Relaxed point defects in InAs (F-43m)

Each is one defect in a periodic cell, named by the atoms that it adds and removes. Nearby atoms may have rearranged, and its site needn't be the most stable one. Unless it was free, the lattice is the bulk crystal's, which may come from another functional.

One In vacancy (As32In31), relaxed in r2SCAN+rVV10:
63
Lattice="0 12.165 0 -12.165 0 0 0 0 12.165" pbc="T T T"
As -12.116 0.044 0.042
In -6.16 0.027 0.027
In -6.07 6.094 0.004
In -0.036 6.053 0.006
In -2.952 3.005 0.065
In -9.174 9.197 0.064
In -9.367 3.018 0.302
As -1.466 10.696 1.351
As -4.568 1.52 1.52
As -7.596 4.579 1.545
As -10.641 7.573 1.516
As -1.332 4.406 1.594
As -4.54 7.612 1.551
As -7.746 10.793 1.6
In -11.574 2.742 2.739
In -2.952 0.065 3.004
In -9.366 0.302 3.018
In -2.954 6.01 3.01
In -12.128 9.16 2.984
In -6.112 9.205 3.025
In -6.067 3.06 3.06
In -9.08 6.113 3.087
As -1.331 1.595 4.403
As -10.604 4.525 4.525
As -1.493 7.614 4.513
As -10.651 10.685 4.536
As -4.518 10.692 4.518
As -7.596 1.545 4.578
As -4.52 4.567 4.567
As -7.571 7.658 4.59
In -2.954 3.01 6.008
In -12.156 6.044 6.044
In -3.057 9.101 6.032
In -6.07 0.005 6.094
In -0.034 0.007 6.051
In -9.079 3.088 6.113
In -6.06 6.086 6.086
In -9.13 9.166 6.086
As -10.641 1.517 7.572
As -4.54 1.551 7.611
As -1.494 4.513 7.614
As -10.647 7.598 7.599
As -4.559 7.612 7.611
As -1.553 10.633 7.563
As -7.645 10.691 7.647
As -7.571 4.59 7.658
In -3.058 6.033 9.1
In -6.126 9.117 9.117
In -0.071 9.094 9.093
In -3.085 12.102 9.112
In -9.174 0.064 9.196
In -12.128 2.984 9.158
In -6.112 3.025 9.205
In -9.129 6.085 9.167
As -1.554 7.565 10.632
As -1.467 1.352 10.695
As -10.652 4.536 10.686
As -4.518 4.518 10.691
As -7.645 7.647 10.691
As -10.81 10.694 10.693
As -4.645 10.657 10.656
As -7.747 1.601 10.794
In -3.085 9.113 12.102
